Relaxed crystal structures

C3F4 (Pbcn), relaxed in r2SCAN+rVV10:
{"group": "Pbcn", "cell": {"a": 7.969, "b": 4.954, "c": 8.04}, "sites": [["C", "4c", 0, 0.0842, 0.25], ["C", "8d", 0.0579, 0.346, 0.1927], ["F", "8d", 0.0953, 0.086, 0.8455], ["F", "8d", 0.1574, 0.4776, 0.0929]]}

CH (P-3m1), relaxed in r2SCAN+D4:
{"group": "P-3m1", "cell": {"a": 2.524, "c": 4.653}, "sites": [["C", "2d", "1/3", "2/3", 0.0494], ["H", "2d", "1/3", "2/3", 0.2864]]}

GeSi5C6 (P31m), relaxed in r2SCAN+rVV10:
{"group": "P31m", "cell": {"a": 5.361, "c": 5.087}, "sites": [["Ge", "1a", 0, 0, 0], ["Si", "2b", "1/3", "2/3", -0.0021], ["Si", "3c", 0.3364, 0, 0.499], ["C", "1a", 0, 0, 0.3892], ["C", "2b", "1/3", "2/3", 0.3716], ["C", "3c", 0.3453, 0, 0.8709]]}
